Relaxed structures: Zn0.5Cd0.5Te/Zn0.125Mg0.875Te on Zn0.5Cd0.5Te(001)

Each layer is strained to the substrate's lattice, and an alloy is one quasirandom cell.

Bulk Zn0.125Mg0.875Te, strained in its (001) plane (14 Mg, 16 Te and 2 Zn atoms), relaxed in r2SCAN+rVV10:
32
Lattice="8.9194 0 0 0 8.9194 0 0 0 13.0685" pbc="T T T"
Mg 4.485 0.013 0.83
Zn 8.907 0.004 0.847
Mg 4.486 4.447 0.828
Mg 8.908 4.435 0.861
Te 2.162 8.917 2.374
Te 6.766 0.076 2.45
Te 6.687 4.391 2.527
Te 2.243 4.473 2.45
Mg 2.204 2.218 4.04
Zn 6.695 2.217 4.054
Mg 2.218 6.716 4.072
Mg 6.702 6.715 4.071
Te 4.526 2.22 5.611
Te 8.838 2.226 5.635
Te 0.001 6.691 5.725
Te 4.461 6.683 5.701
Mg 4.485 0.014 7.309
Mg 8.911 0.024 7.335
Mg 4.472 4.431 7.339
Mg 8.906 4.433 7.331
Te 2.24 0.009 8.959
Te 6.692 0.003 8.985
Te 2.218 4.448 8.985
Te 6.699 4.47 9.01
Mg 2.203 2.216 10.638
Mg 6.715 2.222 10.635
Mg 2.2 6.702 10.631
Mg 6.702 6.715 10.66
Te 4.461 2.23 12.244
Te 8.916 2.148 12.335
Te 4.453 6.69 12.268
Te 8.909 6.756 12.358

A superlattice of the two layers (12 Cd, 20 Mg, 48 Te and 16 Zn atoms), relaxed in r2SCAN:
96
Lattice="8.9194 0 0 0 8.9194 0 0 0 38.5032" pbc="T T T"
Cd 4.445 0.038 0.793
Zn 0.001 0.051 0.781
Cd 0.011 4.426 0.783
Cd 4.445 4.406 0.765
Te 2.111 0.02 2.395
Te 6.796 0.094 2.351
Te 6.683 4.357 2.468
Te 2.232 4.456 2.518
Zn 2.189 2.197 3.939
Zn 2.181 6.735 3.93
Zn 6.733 2.187 3.962
Cd 6.724 6.723 3.989
Te 4.453 2.122 5.36
Te 0.012 2.227 5.479
Te 4.328 6.801 5.477
Te 0.123 6.688 5.595
Zn 0.044 0.039 7.005
Zn 4.41 0.046 6.995
Zn 0.05 4.417 7.011
Cd 4.416 4.422 7.004
Te 6.685 0.005 8.395
Te 2.228 0.106 8.529
Te 6.801 4.464 8.516
Te 2.119 4.347 8.648
Zn 2.183 2.181 10.17
Cd 6.724 2.19 10.177
Cd 2.192 6.725 10.172
Cd 6.738 6.74 10.172
Te 4.341 2.232 11.691
Te 0.11 2.112 11.815
Te 4.463 6.674 11.821
Te 0.006 6.81 11.944
Cd 0.044 4.421 13.439
Zn 0.052 0.046 13.477
Cd 4.412 0.038 13.453
Cd 4.394 4.407 13.485
Te 6.787 0.117 14.974
Te 2.135 0 15.124
Te 6.699 4.337 15.097
Te 2.195 4.465 15.252
Zn 6.731 2.181 16.62
Cd 6.717 6.728 16.589
Zn 2.186 2.188 16.65
Zn 2.176 6.736 16.669
Te 4.47 2.204 18.045
Te 8.908 2.148 18.168
Te 4.373 6.707 18.16
Te 0.06 6.774 18.277
Mg 4.467 4.417 19.722
Mg 4.469 0.038 19.766
Zn 8.918 0.038 19.79
Mg 8.915 4.424 19.78
Te 2.167 0.025 21.324
Te 6.76 0.078 21.367
Te 2.247 4.449 21.372
Te 6.676 4.39 21.416
Mg 2.219 2.225 22.999
Zn 6.701 2.224 22.965
Mg 2.221 6.707 22.97
Mg 6.703 6.704 22.971
Te 4.543 2.221 24.542
Te 8.838 2.234 24.56
Te 0.002 6.69 24.623
Te 4.462 6.691 24.606
Mg 4.48 0.012 26.232
Mg 8.906 0.017 26.239
Mg 4.479 4.44 26.242
Mg 8.905 4.445 26.244
Te 2.235 0.009 27.872
Te 6.691 0.001 27.898
Te 2.225 4.453 27.892
Te 6.698 4.462 27.918
Mg 2.218 2.219 29.549
Mg 2.214 6.703 29.549
Mg 6.706 2.22 29.553
Mg 6.7 6.704 29.558
Te 0.002 2.16 31.229
Te 4.463 2.243 31.172
Te 4.464 6.676 31.188
Te 8.909 6.756 31.244
Mg 4.484 0.01 32.803
Zn 8.908 0.006 32.799
Mg 4.489 4.448 32.849
Mg 8.909 4.447 32.818
Te 2.159 8.907 34.326
Te 6.774 0.058 34.406
Te 2.221 4.479 34.441
Te 6.72 4.392 34.524
Mg 2.196 2.197 35.994
Zn 6.744 2.188 36.022
Mg 2.187 6.731 36.052
Mg 6.736 6.722 36.06
Te 4.528 2.206 37.499
Te 8.87 2.132 37.633
Te 4.458 6.695 37.626
Te 0.003 6.802 37.759
